Relaxed structures: P-3m1 Cs2PtC2(11-20) on R-3c Al2O3(01-12)

1 cell of Cs2PtC2(11-20) on 2 of Al2O3(01-12), with [0001] along [01-1-1]; the film is strained by −1.6% and −2.7% in the plane and +1.5% along its normal. The learned potential PET-MAD placed the film on the substrate, for up to three pairs of terminations. DFT then relaxed up to 6 Å on each side of the interface, with the rest of the substrate held and the rest of the film rigid, and the same atoms of each slab alone.

The interface (40 Al, 16 C, 16 Cs, 60 O and 8 Pt atoms), relaxed in r2SCAN+rVV10:
140
Lattice="0 5.1145 0 -9.4981 0 0 0 0 51.84" pbc="T T F"
O -6.357 1.017 6.608
O -1.608 1.017 6.608
O -5.515 3.575 6.61
O -0.766 3.575 6.61
Al -4.884 0.123 7.017
Al -0.135 0.123 7.017
Al -6.988 2.68 7.017
Al -2.239 2.68 7.017
O -8.568 1.597 7.523
O -3.819 1.597 7.523
O -8.053 4.154 7.523
O -3.304 4.154 7.523
Al -7.141 0.474 8.298
Al -2.392 0.474 8.298
Al -9.48 3.032 8.299
Al -4.731 3.032 8.299
O -6.388 2.291 8.747
O -1.639 2.291 8.747
O -5.484 4.849 8.748
O -0.735 4.849 8.748
O -7.86 0.562 10.024
O -3.111 0.562 10.024
O -8.762 3.118 10.024
O -4.013 3.118 10.024
Al -7.122 2.348 10.41
Al -2.373 2.348 10.41
Al -4.75 4.905 10.411
Al -0.001 4.905 10.411
O -5.669 1.233 11.118
O -0.92 1.233 11.118
O -6.203 3.791 11.118
O -1.454 3.791 11.118
Al -7.124 0.119 11.826
Al -2.375 0.119 11.826
Al -4.749 2.676 11.826
Al 0 2.676 11.826
O -7.851 1.909 12.181
O -3.102 1.909 12.181
O -8.771 4.466 12.181
O -4.022 4.466 12.181
O -6.396 0.206 13.526
O -1.647 0.206 13.526
O -5.476 2.763 13.526
O -0.727 2.763 13.526
Al -7.124 1.996 13.882
Al -2.375 1.996 13.882
Al -4.749 4.553 13.882
Al 0 4.553 13.882
O -8.578 0.881 14.589
O -3.829 0.881 14.589
O -8.044 3.438 14.589
O -3.295 3.438 14.589
Al -4.749 2.323 15.297
Al 0 2.323 15.297
Al -7.124 4.881 15.297
Al -2.375 4.881 15.297
O -6.396 1.556 15.653
O -1.647 1.556 15.653
O -5.476 4.114 15.653
O -0.727 4.114 15.653
O -8.771 2.411 16.998
O -4.022 2.411 16.998
O -7.851 4.968 16.998
O -3.102 4.968 16.998
Al -7.124 1.643 17.353
Al -2.375 1.643 17.353
Al -4.749 4.201 17.353
Al 0 4.201 17.353
O -0.924 0.53 18.044
O -6.199 3.083 18.047
O -5.665 0.529 18.051
O -1.459 3.082 18.052
Al -9.494 1.961 18.765
Al -4.748 1.972 18.756
Al -7.126 4.519 18.766
Al -2.376 4.529 18.753
O -7.858 1.188 19.143
O -8.764 3.746 19.138
O -3.105 1.206 19.163
O -4.02 3.764 19.161
O -5.506 2.036 20.414
O -0.701 2.019 20.447
O -6.42 4.583 20.447
O -1.616 4.596 20.406
Al -7.161 1.222 20.871
Al -2.329 1.319 20.864
Al -9.457 3.784 20.868
Al -4.802 3.873 20.866
O -8.568 0.126 21.635
O -3.817 0.16 21.643
O -8.045 2.692 21.632
O -3.312 2.722 21.643
Al -4.879 1.653 22.069
Al -2.243 4.213 22.059
Al -0.024 1.606 22.337
Al -7.109 4.162 22.367
O -0.814 3.299 22.544
O -6.306 0.735 22.567
O -1.627 0.75 22.597
O -5.506 3.301 22.596
Pt -8.2 1.469 24.697
C -8.116 3.396 24.683
C -8.173 4.652 24.677
Cs -5.019 4.819 25.027
Cs -1.886 2.417 25.06
Cs -0.279 4.801 27.678
Cs -6.71 2.498 27.777
Pt -3.51 1.064 27.876
C -3.512 2.993 27.868
C -3.505 4.25 27.872
Pt -8.27 1.083 30.646
Cs -1.97 2.496 30.645
C -8.334 3.015 30.646
C -8.199 4.264 30.644
Cs -5.058 4.76 30.645
Pt -3.521 1.083 33.508
Cs -6.719 2.496 33.508
C -3.585 3.015 33.509
C -3.45 4.264 33.506
Cs -0.309 4.76 33.508
Pt -8.27 1.083 36.37
Cs -1.97 2.496 36.37
C -8.334 3.015 36.371
C -8.199 4.264 36.368
Cs -5.058 4.76 36.37
Pt -3.521 1.083 39.232
Cs -6.719 2.496 39.232
C -3.585 3.015 39.233
C -3.45 4.264 39.231
Cs -0.309 4.76 39.232
Cs -1.903 2.56 41.958
Cs -5.149 4.717 41.953
C -8.244 3.033 42.333
C -8.306 4.29 42.331
Pt -8.275 1.106 42.362
Pt -3.531 1.057 44.627
C -3.49 2.982 44.635
C -3.554 4.24 44.631
Cs -6.46 2.838 45.143
Cs -0.577 4.454 45.133

The strained slab of P-3m1 Cs2PtC2(11-20) alone (16 C, 16 Cs and 8 Pt atoms), relaxed in r2SCAN+rVV10:
40
Lattice="0 5.1145 0 -9.4981 0 0 0 0 33.6" pbc="T T F"
Cs -1.934 2.601 6.686
Cs -5.526 4.531 6.689
Pt -8.481 0.996 7.015
C -8.44 2.924 6.996
C -8.519 4.182 6.997
Pt -3.734 1.031 9.466
C -3.716 2.958 9.478
C -3.752 4.219 9.479
Cs -6.901 2.45 9.735
Cs -0.57 4.699 9.734
Pt -8.491 1.036 12.505
Cs -2.191 2.448 12.504
C -8.555 2.968 12.505
C -8.421 4.217 12.503
Cs -5.279 4.712 12.504
Pt -3.742 1.036 15.367
Cs -6.94 2.448 15.367
C -3.806 2.968 15.368
C -3.671 4.217 15.365
Cs -0.53 4.712 15.367
Pt -8.491 1.036 18.229
Cs -2.191 2.448 18.229
C -8.555 2.968 18.23
C -8.421 4.217 18.227
Cs -5.279 4.712 18.229
Pt -3.742 1.036 21.091
Cs -6.94 2.448 21.091
C -3.806 2.968 21.092
C -3.671 4.217 21.09
Cs -0.53 4.712 21.091
Cs -2.124 2.513 23.817
Cs -5.37 4.67 23.811
Pt -8.496 1.059 24.221
C -8.465 2.986 24.192
C -8.527 4.243 24.19
Pt -3.752 1.009 26.486
C -3.711 2.935 26.494
C -3.776 4.192 26.49
Cs -6.681 2.791 27.002
Cs -0.798 4.406 26.992
